Relaxed structures from a DFT study of interstitial N at the 1/2⟨110⟩ 60° dislocation in Al (Fm-3m)

They can include metastable forms and reference structures, such as a clean host or a free molecule. Learned potentials proposed many of the starting structures, and made any amorphous part.

The defect in the dipole's cell (Al630N), relaxed in PBEsol with the first 420 atoms held:
631
Lattice="43.3893 0 -0.7098 1.2841 27.7781 0.7352 0 0 8.5178" pbc="T T T"
Al 20.826 1.059 -0.305
Al 42.283 10.453 -0.291
Al 39.009 12.646 -0.262
Al 22.583 3.271 -0.233
Al 24.313 5.518 -0.17
Al 40.767 8.048 -0.192
Al 37.442 10.248 -0.186
Al 37.671 3.33 -0.068
Al 29.294 5.449 -0.14
Al 34.268 5.519 -0.109
Al 39.254 5.678 -0.104
Al 26.018 7.792 -0.125
Al 30.944 7.769 -0.119
Al 21.109 7.94 -0.125
Al 35.867 7.873 -0.133
Al 22.811 10.21 -0.08
Al 41.154 1.187 -0.003
Al 42.734 3.523 -0.03
Al 2.209 8.272 0.344
Al 3.698 10.674 0.251
Al 0.896 5.864 0.652
Al 2.873 1.386 0.794
Al 4.491 3.717 0.83
Al 44.328 24.488 0.819
Al 40.845 26.63 0.753
Al 42.745 22.14 0.854
Al 8.019 1.49 0.991
Al 42.991 15.171 1.014
Al 18.273 1.177 1.109
Al 13.153 1.408 1.09
Al 9.747 3.768 1.118
Al 6.125 5.994 1.135
Al 41.42 12.756 1.096
Al 20.053 3.373 1.179
Al 14.944 3.61 1.175
Al 21.814 5.596 1.242
Al 43.195 8.152 1.166
Al 39.868 10.345 1.187
Al 35.153 3.246 1.332
Al 26.805 5.466 1.262
Al 31.78 5.468 1.298
Al 36.758 5.592 1.316
Al 16.768 5.804 1.251
Al 41.759 5.77 1.322
Al 11.492 6.012 1.274
Al 28.48 7.762 1.299
Al 33.406 7.808 1.298
Al 23.559 7.853 1.292
Al 18.676 8.045 1.302
Al 38.322 7.954 1.264
Al 13.914 8.303 1.338
Al 25.244 10.131 1.331
Al 35.008 10.167 1.269
Al 38.609 1.086 1.392
Al 40.196 3.424 1.367
Al 9.278 8.399 1.398
Al 20.391 10.314 1.353
Al 15.6 10.571 1.396
Al 22.07 12.585 1.393
Al 17.28 12.84 1.433
Al 10.841 10.766 1.463
Al 12.485 13.056 1.479
Al 18.94 15.113 1.468
Al 14.131 15.335 1.505
Al 9.285 15.421 1.545
Al 15.8 17.611 1.541
Al 2.543 26.828 1.519
Al 4.59 8.361 1.597
Al 6.091 10.733 1.584
Al 7.673 13.087 1.55
Al 4.438 15.35 1.617
Al 1.169 17.57 1.647
Al 6.042 17.709 1.586
Al 10.927 17.733 1.557
Al 2.744 19.945 1.594
Al 17.502 19.881 1.586
Al 12.593 20.028 1.586
Al 7.667 20.05 1.58
Al 4.342 22.299 1.57
Al 14.298 22.302 1.631
Al 9.317 22.37 1.6
Al 5.97 24.639 1.578
Al 7.621 26.969 1.622
Al 2.851 12.971 1.67
Al 16.026 24.549 1.694
Al 10.992 24.67 1.651
Al 12.698 26.944 1.728
Al 1.298 10.569 1.763
Al 17.784 26.762 1.766
Al 1.9 3.621 2.147
Al 0.314 1.288 2.159
Al 3.465 5.945 2.217
Al 41.802 24.394 2.223
Al 43.389 26.731 2.198
Al 5.437 1.463 2.298
Al 43.678 19.864 2.326
Al 7.12 3.751 2.441
Al 43.83 12.869 2.449
Al 42.132 17.473 2.403
Al 20.826 1.059 2.534
Al 15.714 1.298 2.523
Al 10.59 1.477 2.476
Al 42.283 10.453 2.548
Al 40.58 15.061 2.495
Al 22.583 3.271 2.606
Al 17.508 3.488 2.596
Al 12.357 3.721 2.583
Al 40.767 8.048 2.648
Al 39.009 12.646 2.577
Al 29.294 5.449 2.7
Al 24.312 5.518 2.669
Al 34.268 5.519 2.73
Al 19.304 5.694 2.663
Al 39.254 5.678 2.736
Al 14.176 5.92 2.684
Al 8.78 6.023 2.666
Al 26.018 7.792 2.714
Al 30.943 7.769 2.72
Al 21.109 7.94 2.714
Al 35.867 7.873 2.706
Al 16.274 8.166 2.736
Al 37.442 10.248 2.653
Al 41.154 1.187 2.837
Al 37.671 3.33 2.771
Al 42.734 3.523 2.809
Al 11.592 8.408 2.785
Al 22.811 10.21 2.76
Al 17.988 10.436 2.791
Al 13.221 10.698 2.846
Al 19.672 12.708 2.832
Al 6.946 8.365 2.88
Al 8.466 10.761 2.934
Al 14.886 12.964 2.875
Al 10.078 13.096 2.929
Al 16.541 15.235 2.907
Al 11.711 15.399 2.942
Al 18.22 17.507 2.947
Al 5.264 13.044 3.023
Al 6.861 15.402 2.995
Al 3.602 17.651 3.031
Al 8.484 17.739 2.988
Al 13.367 17.689 2.969
Al 5.204 20.01 3.003
Al 15.051 19.967 3.008
Al 10.131 20.057 3.002
Al 1.852 22.226 2.984
Al 6.83 22.35 3.002
Al 11.806 22.353 3.037
Al 3.457 24.572 2.968
Al 8.481 24.676 3.034
Al 5.082 26.911 2.983
Al 3.698 10.674 3.091
Al 2.017 15.271 3.087
Al 16.796 22.224 3.058
Al 18.557 24.448 3.121
Al 13.506 24.626 3.097
Al 10.161 26.978 3.105
Al 2.209 8.272 3.184
Al 20.337 26.644 3.191
Al 15.237 26.868 3.173
Al 0.896 5.864 3.491
Al 2.873 1.386 3.633
Al 40.845 26.63 3.592
Al 4.491 3.717 3.669
Al 42.745 22.14 3.694
Al 44.328 24.488 3.658
Al 8.019 1.49 3.83
Al 18.273 1.177 3.948
Al 13.153 1.408 3.929
Al 41.42 12.756 3.935
Al 42.991 15.171 3.853
Al 20.053 3.373 4.018
Al 14.944 3.61 4.014
Al 9.747 3.768 3.958
Al 6.125 5.994 3.974
Al 43.195 8.152 4.005
Al 39.868 10.345 4.027
Al 26.805 5.466 4.102
Al 31.78 5.468 4.137
Al 21.814 5.596 4.082
Al 16.768 5.804 4.09
Al 11.492 6.012 4.114
Al 28.48 7.762 4.138
Al 33.406 7.808 4.137
Al 23.559 7.853 4.131
Al 18.676 8.045 4.142
Al 38.322 7.954 4.104
Al 35.008 10.167 4.108
Al 38.609 1.086 4.231
Al 35.153 3.246 4.171
Al 40.196 3.424 4.206
Al 36.758 5.592 4.155
Al 41.759 5.77 4.161
Al 13.914 8.303 4.177
Al 9.278 8.399 4.238
Al 25.244 10.131 4.17
Al 20.391 10.314 4.192
Al 15.6 10.571 4.235
Al 22.07 12.585 4.233
Al 10.841 10.766 4.302
Al 17.28 12.84 4.272
Al 12.485 13.056 4.318
Al 18.94 15.113 4.308
Al 14.131 15.335 4.344
Al 4.59 8.361 4.436
Al 6.091 10.733 4.423
Al 7.673 13.087 4.389
Al 9.285 15.421 4.384
Al 15.8 17.611 4.38
Al 6.042 17.709 4.425
Al 10.927 17.733 4.397
Al 2.744 19.945 4.433
Al 17.502 19.881 4.426
Al 12.593 20.028 4.425
Al 7.667 20.05 4.419
Al 4.342 22.299 4.409
Al 9.317 22.37 4.44
Al 5.97 24.639 4.417
Al 2.543 26.828 4.358
Al 2.851 12.971 4.509
Al 4.438 15.35 4.456
Al 1.169 17.57 4.487
Al 14.298 22.302 4.47
Al 16.026 24.549 4.533
Al 10.992 24.67 4.49
Al 7.621 26.969 4.461
Al 1.298 10.569 4.602
Al 17.784 26.762 4.605
Al 12.698 26.944 4.567
Al 0.314 1.288 4.998
Al 1.9 3.621 4.986
Al 43.389 26.731 5.037
Al 5.437 1.463 5.137
Al 3.465 5.945 5.056
Al 41.802 24.394 5.062
Al 42.132 17.473 5.243
Al 43.678 19.864 5.165
Al 10.59 1.477 5.316
Al 7.12 3.751 5.281
Al 43.83 12.869 5.289
Al 40.58 15.061 5.334
Al 20.826 1.059 5.374
Al 15.714 1.298 5.362
Al 22.583 3.271 5.445
Al 17.508 3.488 5.436
Al 12.357 3.721 5.422
Al 42.283 10.453 5.387
Al 39.009 12.646 5.417
Al 29.294 5.449 5.539
Al 24.312 5.518 5.508
Al 19.304 5.694 5.502
Al 14.176 5.92 5.523
Al 8.78 6.023 5.506
Al 35.867 7.873 5.545
Al 40.767 8.048 5.487
Al 37.442 10.248 5.493
Al 37.671 3.33 5.61
Al 42.734 3.523 5.648
Al 34.268 5.519 5.57
Al 39.254 5.678 5.575
Al 26.018 7.792 5.553
Al 30.944 7.769 5.56
Al 21.109 7.94 5.553
Al 16.274 8.166 5.576
Al 11.592 8.408 5.624
Al 22.811 10.21 5.599
Al 17.988 10.436 5.63
Al 41.154 1.187 5.676
Al 6.946 8.365 5.72
Al 13.221 10.698 5.685
Al 19.672 12.708 5.671
Al 14.886 12.964 5.714
Al 16.541 15.235 5.746
Al 8.466 10.761 5.773
Al 10.078 13.096 5.768
Al 6.861 15.402 5.835
Al 11.711 15.399 5.781
Al 18.22 17.507 5.787
Al 8.484 17.739 5.827
Al 13.367 17.689 5.809
Al 5.204 20.01 5.842
Al 15.051 19.967 5.847
Al 10.131 20.057 5.841
Al 1.852 22.226 5.823
Al 6.83 22.35 5.841
Al 3.457 24.572 5.807
Al 5.082 26.911 5.823
Al 3.698 10.674 5.93
Al 5.264 13.044 5.863
Al 2.017 15.271 5.926
Al 3.602 17.651 5.871
Al 16.796 22.224 5.897
Al 11.806 22.353 5.877
Al 13.506 24.626 5.936
Al 8.481 24.676 5.873
Al 10.161 26.978 5.945
Al 2.209 8.272 6.023
Al 18.557 24.448 5.96
Al 20.337 26.644 6.031
Al 15.237 26.868 6.012
Al 0.896 5.864 6.33
Al 40.845 26.63 6.432
Al 2.873 1.386 6.472
Al 4.491 3.717 6.508
Al 42.745 22.14 6.533
Al 44.328 24.488 6.497
Al 8.019 1.49 6.669
Al 42.991 15.171 6.692
Al 18.273 1.177 6.787
Al 13.153 1.408 6.769
Al 9.747 3.768 6.797
Al 6.125 5.994 6.814
Al 43.195 8.152 6.845
Al 41.42 12.756 6.775
Al 20.053 3.373 6.858
Al 14.944 3.61 6.853
Al 26.805 5.466 6.941
Al 21.814 5.596 6.921
Al 16.768 5.804 6.929
Al 38.322 7.954 6.943
Al 35.008 10.167 6.948
Al 39.868 10.345 6.866
Al 35.153 3.246 7.01
Al 40.196 3.424 7.046
Al 31.78 5.468 6.976
Al 36.758 5.592 6.995
Al 41.759 5.77 7
Al 11.493 6.012 6.953
Al 28.48 7.762 6.977
Al 33.406 7.808 6.976
Al 23.559 7.853 6.971
Al 18.676 8.045 6.981
Al 13.914 8.303 7.016
Al 25.244 10.131 7.01
Al 20.391 10.314 7.032
Al 38.609 1.086 7.071
Al 9.278 8.399 7.077
Al 15.6 10.571 7.074
Al 10.841 10.766 7.142
Al 22.07 12.585 7.072
Al 17.28 12.84 7.112
Al 18.94 15.113 7.147
Al 7.673 13.087 7.228
Al 12.485 13.056 7.157
Al 14.131 15.335 7.183
Al 9.285 15.421 7.223
Al 15.8 17.611 7.219
Al 10.927 17.733 7.236
Al 4.342 22.299 7.248
Al 2.543 26.828 7.197
Al 4.59 8.361 7.275
Al 6.091 10.733 7.262
Al 2.851 12.971 7.348
Al 4.438 15.35 7.295
Al 1.169 17.57 7.326
Al 6.042 17.709 7.265
Al 2.744 19.945 7.273
Al 17.502 19.881 7.265
Al 12.593 20.028 7.264
Al 7.667 20.05 7.258
Al 14.298 22.302 7.31
Al 9.317 22.37 7.279
Al 5.97 24.639 7.256
Al 10.992 24.67 7.33
Al 7.621 26.969 7.301
Al 1.298 10.569 7.442
Al 16.026 24.549 7.372
Al 17.784 26.762 7.445
Al 12.698 26.944 7.406
Al 0.314 1.288 7.838
Al 1.9 3.621 7.826
Al 3.465 5.945 7.895
Al 41.802 24.394 7.901
Al 43.389 26.731 7.876
Al 5.437 1.463 7.977
Al 43.678 19.864 8.005
Al 7.12 3.751 8.12
Al 43.83 12.869 8.128
Al 42.132 17.473 8.082
Al 15.714 1.298 8.202
Al 10.59 1.477 8.155
Al 40.58 15.061 8.174
Al 17.508 3.488 8.275
Al 12.357 3.721 8.262
Al 19.304 5.694 8.341
Al 8.78 6.023 8.345
Al 14.176 5.92 8.362
Al 16.274 8.166 8.415
Al 11.592 8.408 8.464
Al 17.988 10.436 8.47
Al 13.221 10.698 8.524
Al 19.672 12.708 8.511
Al 6.946 8.365 8.559
Al 8.466 10.761 8.613
Al 14.886 12.964 8.553
Al 10.078 13.096 8.607
Al 16.541 15.235 8.586
Al 11.711 15.399 8.621
Al 18.22 17.507 8.626
Al 13.367 17.689 8.648
Al 3.457 24.572 8.647
Al 5.264 13.044 8.702
Al 6.861 15.402 8.674
Al 3.602 17.651 8.71
Al 8.484 17.739 8.667
Al 5.204 20.01 8.681
Al 15.051 19.967 8.687
Al 10.131 20.057 8.68
Al 1.852 22.226 8.663
Al 16.796 22.224 8.737
Al 6.83 22.35 8.681
Al 11.806 22.353 8.716
Al 8.481 24.676 8.713
Al 5.082 26.911 8.662
Al 2.017 15.271 8.766
Al 18.557 24.448 8.8
Al 13.506 24.626 8.776
Al 10.161 26.978 8.784
Al 20.337 26.644 8.87
Al 15.237 26.868 8.852
Al 25.913 0.878 -0.263
Al 30.986 0.845 -0.157
Al 27.619 3.148 -0.188
Al 34.176 12.462 -0.16
Al 36.067 0.992 -0.056
Al 32.639 3.177 -0.116
Al 27.684 10.084 -0.096
Al 32.569 10.106 -0.126
Al 29.323 12.388 -0.085
Al 30.938 14.715 -0.098
Al 24.479 12.486 -0.044
Al 26.126 14.763 -0.018
Al 27.765 17.036 0.011
Al 29.315 19.341 0.138
Al 24.718 19.526 0.127
Al 26.991 21.81 0.217
Al 23.654 24.216 0.292
Al 32.539 21.846 0.353
Al 28.809 24.062 0.389
Al 25.452 26.42 0.378
Al 30.582 26.314 0.484
Al 34.145 24.109 0.645
Al 35.742 26.438 0.672
Al 37.727 21.957 0.818
Al 39.269 24.298 0.783
Al 41.23 19.769 0.939
Al 39.716 17.366 1.038
Al 23.371 0.956 1.13
Al 38.172 14.952 1.136
Al 36.405 19.552 1.082
Al 28.449 0.84 1.2
Al 25.107 3.194 1.204
Al 36.594 12.549 1.212
Al 34.923 17.134 1.19
Al 33.526 0.907 1.322
Al 30.13 3.142 1.269
Al 30.127 10.074 1.311
Al 31.751 12.406 1.302
Al 33.357 14.749 1.26
Al 31.678 19.437 1.333
Al 26.898 12.417 1.358
Al 28.534 14.714 1.373
Al 23.725 14.86 1.427
Al 30.15 17.024 1.381
Al 25.394 17.129 1.464
Al 20.625 17.386 1.513
Al 27.024 19.416 1.553
Al 22.346 19.656 1.568
Al 24.4 21.902 1.633
Al 19.302 22.126 1.639
Al 29.863 21.791 1.655
Al 26.222 24.111 1.734
Al 21.099 24.333 1.707
Al 28.013 26.347 1.844
Al 22.891 26.527 1.781
Al 31.517 24.067 1.872
Al 33.176 26.357 2.01
Al 35.173 21.87 2.136
Al 38.298 26.533 2.145
Al 36.718 24.2 2.162
Al 40.244 22.047 2.271
Al 38.799 19.668 2.415
Al 37.315 17.253 2.527
Al 25.912 0.879 2.58
Al 35.764 14.849 2.624
Al 34.052 19.43 2.611
Al 30.987 0.847 2.687
Al 27.621 3.15 2.653
Al 32.639 3.179 2.724
Al 27.682 10.084 2.745
Al 32.57 10.106 2.716
Al 34.175 12.463 2.683
Al 30.943 14.703 2.748
Al 32.538 17.031 2.688
Al 36.066 0.99 2.783
Al 29.323 12.386 2.755
Al 24.479 12.486 2.795
Al 26.126 14.765 2.822
Al 21.332 14.98 2.871
Al 27.774 17.055 2.855
Al 23.011 17.251 2.908
Al 29.358 19.435 2.921
Al 24.701 19.522 2.978
Al 19.938 19.775 3
Al 27.122 21.824 3.037
Al 21.829 22.016 3.057
Al 23.653 24.215 3.131
Al 32.509 21.798 3.178
Al 28.868 24.044 3.195
Al 25.453 26.42 3.218
Al 30.589 26.323 3.321
Al 34.119 24.097 3.481
Al 35.734 26.43 3.513
Al 39.267 24.296 3.622
Al 37.716 21.958 3.657
Al 41.231 19.768 3.779
Al 39.716 17.368 3.879
Al 36.387 19.558 3.936
Al 28.451 0.836 4.043
Al 23.373 0.956 3.969
Al 25.105 3.196 4.045
Al 38.172 14.952 3.976
Al 34.908 17.154 4.04
Al 30.13 3.141 4.109
Al 31.751 12.407 4.145
Al 36.597 12.548 4.052
Al 33.354 14.762 4.112
Al 31.752 19.308 4.072
Al 33.526 0.905 4.16
Al 30.126 10.075 4.152
Al 26.899 12.418 4.196
Al 28.533 14.706 4.208
Al 30.147 17.032 4.207
Al 23.726 14.862 4.267
Al 25.389 17.13 4.3
Al 20.624 17.384 4.352
Al 27.043 19.433 4.374
Al 22.342 19.656 4.414
Al 29.895 21.786 4.479
Al 24.416 21.905 4.463
Al 19.303 22.125 4.479
Al 21.096 24.335 4.546
Al 26.249 24.107 4.564
Al 22.895 26.526 4.62
Al 31.507 24.067 4.696
Al 28.026 26.339 4.675
Al 33.174 26.347 4.855
Al 35.158 21.882 4.978
Al 36.72 24.203 5.001
Al 38.294 26.532 4.985
Al 40.246 22.048 5.108
Al 38.799 19.669 5.249
Al 25.915 0.878 5.417
Al 37.305 17.257 5.365
Al 30.988 0.843 5.525
Al 27.62 3.149 5.492
Al 34.177 12.462 5.52
Al 35.763 14.851 5.46
Al 33.978 19.486 5.511
Al 36.064 0.988 5.622
Al 32.639 3.179 5.565
Al 27.682 10.086 5.581
Al 32.57 10.105 5.552
Al 29.326 12.39 5.594
Al 24.478 12.485 5.635
Al 30.939 14.73 5.592
Al 32.512 17.077 5.555
Al 26.124 14.762 5.662
Al 21.334 14.983 5.709
Al 27.758 17.028 5.68
Al 23.016 17.257 5.749
Al 29.351 19.345 5.718
Al 24.724 19.53 5.815
Al 19.937 19.775 5.841
Al 27.077 21.827 5.879
Al 21.83 22.019 5.894
Al 32.402 21.81 6.007
Al 28.859 24.043 6.025
Al 23.661 24.215 5.969
N 30.603 20.853 6.1
Al 25.457 26.418 6.054
Al 30.591 26.316 6.162
Al 34.122 24.085 6.334
Al 35.729 26.426 6.352
Al 37.731 21.957 6.493
Al 39.271 24.299 6.46
Al 41.233 19.768 6.617
Al 39.715 17.368 6.714
Al 23.373 0.955 6.807
Al 38.172 14.952 6.813
Al 36.382 19.561 6.761
Al 28.451 0.837 6.88
Al 30.131 3.143 6.947
Al 25.107 3.194 6.883
Al 36.598 12.546 6.889
Al 33.354 14.759 6.942
Al 34.905 17.152 6.873
Al 33.519 0.902 6.999
Al 30.126 10.074 6.99
Al 26.9 12.42 7.035
Al 31.75 12.408 6.979
Al 28.537 14.712 7.048
Al 30.144 17.067 7.046
Al 23.727 14.862 7.106
Al 25.393 17.135 7.141
Al 31.637 19.419 7.084
Al 20.625 17.385 7.191
Al 27.07 19.425 7.2
Al 22.346 19.655 7.248
Al 24.405 21.907 7.303
Al 19.303 22.127 7.318
Al 29.59 21.819 7.449
Al 26.233 24.115 7.406
Al 21.098 24.335 7.386
Al 28.021 26.342 7.513
Al 22.895 26.526 7.458
Al 31.452 24.03 7.556
Al 33.157 26.336 7.687
Al 35.192 21.878 7.81
Al 36.725 24.207 7.839
Al 38.297 26.533 7.821
Al 40.244 22.048 7.95
Al 38.801 19.667 8.086
Al 37.31 17.253 8.199
Al 35.766 14.845 8.295
Al 34.01 19.461 8.322
Al 32.528 17.055 8.392
Al 21.334 14.983 8.547
Al 23.014 17.254 8.588
Al 19.939 19.776 8.678
Al 21.834 22.018 8.732

The defect in the perfect supercell (Al243N), relaxed in PBEsol with the first 33 atoms held:
244
Lattice="22.1298 0 1.4196 12.2943 20.8642 1.4196 0 0 8.5178" pbc="T T T"
Al 5.737 4.637 1.42
Al 7.377 6.955 1.42
Al 13.934 9.273 1.42
Al 6.557 2.318 2.839
Al 4.918 6.955 2.839
Al 9.836 6.955 2.839
Al 24.589 6.955 2.839
Al 21.31 9.273 2.839
Al 18.032 11.591 2.839
Al 5.737 4.637 4.259
Al 7.377 6.955 4.259
Al 13.934 9.273 4.259
Al 23.769 9.273 4.259
Al 20.491 11.591 4.259
Al 6.557 2.318 5.679
Al 4.918 6.955 5.679
Al 9.836 6.955 5.679
Al 24.589 6.955 5.679
Al 21.31 9.273 5.679
Al 18.032 11.591 5.679
Al 5.737 4.637 7.098
Al 7.377 6.955 7.098
Al 13.934 9.273 7.098
Al 23.769 9.273 7.098
Al 20.491 11.591 7.098
Al 6.557 2.318 8.518
Al 4.918 6.955 8.518
Al 9.836 6.955 8.518
Al 24.589 6.955 8.518
Al 21.31 9.273 8.518
Al 18.032 11.591 8.518
Al 23.769 9.273 9.937
Al 20.491 11.591 9.937
Al 2.462 0.002 1.418
Al 7.375 0.001 1.419
Al 12.27 0.005 1.418
Al 17.218 0.128 1.419
Al 4.1 2.322 1.419
Al 9.011 2.321 1.417
Al 13.916 2.337 1.418
Al 18.869 2.344 1.421
Al 10.652 4.641 1.419
Al 15.572 4.647 1.418
Al 12.294 6.954 1.419
Al 17.215 6.96 1.419
Al 9.013 9.271 1.42
Al 10.656 11.588 1.422
Al 15.574 11.591 1.42
Al 12.303 13.898 1.42
Al 13.945 16.222 1.421
Al 0.009 0.007 2.843
Al 4.92 0.005 2.84
Al 9.83 0.003 2.839
Al 14.723 0.018 2.849
Al 1.64 2.326 2.838
Al 11.462 2.325 2.839
Al 21.316 2.329 2.841
Al 3.277 4.639 2.84
Al 8.195 4.637 2.838
Al 13.11 4.641 2.838
Al 18.036 4.65 2.841
Al 22.953 4.644 2.842
Al 14.752 6.957 2.839
Al 19.673 6.956 2.841
Al 6.553 9.271 2.837
Al 11.474 9.27 2.838
Al 16.395 9.275 2.839
Al 26.223 9.27 2.838
Al 8.193 11.588 2.84
Al 13.115 11.587 2.84
Al 22.948 11.586 2.836
Al 27.86 11.588 2.839
Al 9.84 13.899 2.841
Al 14.759 13.906 2.843
Al 19.67 13.908 2.839
Al 24.576 13.898 2.838
Al 29.5 13.898 2.839
Al 11.497 16.213 2.844
Al 16.394 16.227 2.84
Al 21.304 16.227 2.838
Al 26.209 16.207 2.838
Al 31.171 16.198 2.839
Al 13.124 18.545 2.841
Al 18.033 18.546 2.839
Al 22.938 18.541 2.837
Al 27.749 18.497 2.838
Al 32.826 18.533 2.841
N 29.504 19.126 2.839
Al 19.696 0.029 2.86
Al 16.387 2.339 2.852
Al 2.468 0.008 4.259
Al 7.374 0.002 4.259
Al 17.229 0.022 4.285
Al 4.1 2.326 4.26
Al 9.014 2.319 4.259
Al 13.93 2.328 4.265
Al 18.863 2.344 4.265
Al 10.651 4.638 4.26
Al 15.57 4.649 4.26
Al 20.496 4.645 4.255
Al 12.294 6.959 4.26
Al 17.217 6.961 4.259
Al 22.134 6.959 4.257
Al 9.013 9.269 4.262
Al 18.854 9.274 4.259
Al 10.659 11.582 4.26
Al 15.575 11.59 4.26
Al 25.402 11.584 4.259
Al 12.301 13.902 4.265
Al 17.213 13.907 4.258
Al 22.127 13.905 4.259
Al 27.037 13.902 4.255
Al 13.943 16.221 4.258
Al 18.849 16.226 4.258
Al 23.757 16.22 4.258
Al 28.667 16.198 4.278
Al 15.581 18.549 4.259
Al 20.486 18.545 4.259
Al 25.385 18.539 4.268
Al 30.384 18.503 4.361
Al 0.007 0.009 5.676
Al 4.92 0.004 5.678
Al 9.827 0.003 5.679
Al 14.75 0.004 5.678
Al 19.69 0.019 5.678
Al 1.642 2.326 5.679
Al 11.473 2.323 5.68
Al 16.397 2.327 5.678
Al 21.325 2.33 5.678
Al 3.277 4.642 5.677
Al 8.196 4.638 5.679
Al 13.108 4.643 5.678
Al 18.03 4.647 5.679
Al 22.951 4.641 5.679
Al 14.753 6.962 5.678
Al 19.675 6.96 5.676
Al 6.55 9.272 5.68
Al 11.475 9.268 5.679
Al 16.391 9.276 5.679
Al 26.222 9.267 5.681
Al 8.193 11.582 5.678
Al 13.12 11.585 5.679
Al 22.945 11.585 5.68
Al 27.866 11.583 5.675
Al 9.844 13.894 5.68
Al 14.753 13.904 5.676
Al 19.669 13.908 5.678
Al 24.578 13.901 5.675
Al 29.505 13.899 5.682
Al 11.486 16.218 5.68
Al 16.398 16.225 5.678
Al 21.301 16.22 5.679
Al 26.206 16.207 5.683
Al 31.155 16.203 5.691
Al 13.134 18.545 5.678
Al 18.033 18.547 5.678
Al 22.936 18.539 5.68
Al 27.855 18.523 5.704
Al 32.81 18.547 5.684
Al 24.579 20.862 5.681
Al 2.462 0.002 7.1
Al 7.373 0.002 7.099
Al 17.229 0.02 7.072
Al 4.1 2.323 7.098
Al 9.014 2.321 7.1
Al 13.93 2.327 7.092
Al 18.863 2.343 7.092
Al 10.652 4.637 7.096
Al 15.573 4.648 7.095
Al 20.498 4.645 7.102
Al 12.295 6.957 7.098
Al 17.217 6.96 7.097
Al 22.136 6.962 7.099
Al 9.015 9.27 7.097
Al 18.856 9.275 7.098
Al 10.656 11.58 7.099
Al 15.575 11.59 7.097
Al 25.401 11.586 7.099
Al 12.303 13.899 7.094
Al 17.213 13.908 7.097
Al 22.128 13.904 7.099
Al 27.04 13.894 7.098
Al 13.946 16.222 7.099
Al 18.848 16.224 7.098
Al 23.76 16.215 7.098
Al 28.677 16.201 7.099
Al 15.582 18.549 7.098
Al 20.485 18.544 7.098
Al 25.398 18.533 7.099
Al 30.324 18.546 7.1
Al 0.009 0.007 8.517
Al 4.92 0.003 8.517
Al 9.831 0 8.518
Al 14.721 0.017 8.508
Al 19.696 0.03 8.499
Al 1.638 2.324 8.519
Al 11.462 2.323 8.515
Al 16.388 2.339 8.506
Al 21.316 2.329 8.519
Al 3.28 4.64 8.519
Al 8.195 4.636 8.518
Al 13.112 4.642 8.517
Al 22.951 4.642 8.517
Al 18.035 4.651 8.516
Al 14.754 6.958 8.518
Al 19.672 6.958 8.518
Al 6.553 9.271 8.52
Al 11.475 9.27 8.521
Al 16.396 9.275 8.517
Al 26.223 9.271 8.517
Al 8.195 11.587 8.52
Al 13.116 11.588 8.518
Al 22.947 11.587 8.517
Al 27.863 11.584 8.52
Al 9.841 13.899 8.518
Al 14.759 13.906 8.517
Al 19.67 13.908 8.518
Al 24.579 13.901 8.519
Al 29.504 13.899 8.514
Al 11.499 16.211 8.515
Al 16.395 16.227 8.518
Al 21.303 16.221 8.517
Al 26.206 16.206 8.511
Al 31.155 16.204 8.509
Al 13.124 18.546 8.518
Al 18.033 18.545 8.519
Al 22.937 18.541 8.515
Al 27.853 18.527 8.492
Al 32.81 18.545 8.514
Al 24.58 20.862 8.515
Al 30.383 18.503 9.836
Al 20.499 4.647 9.939
Al 22.132 6.959 9.94
Al 18.851 9.272 9.938
Al 25.402 11.585 9.934
Al 17.21 13.909 9.939
Al 22.127 13.904 9.934
Al 27.036 13.899 9.938
Al 18.849 16.226 9.937
Al 23.757 16.22 9.936
Al 28.667 16.197 9.915
Al 15.578 18.548 9.938
Al 20.487 18.545 9.937
Al 25.386 18.543 9.925
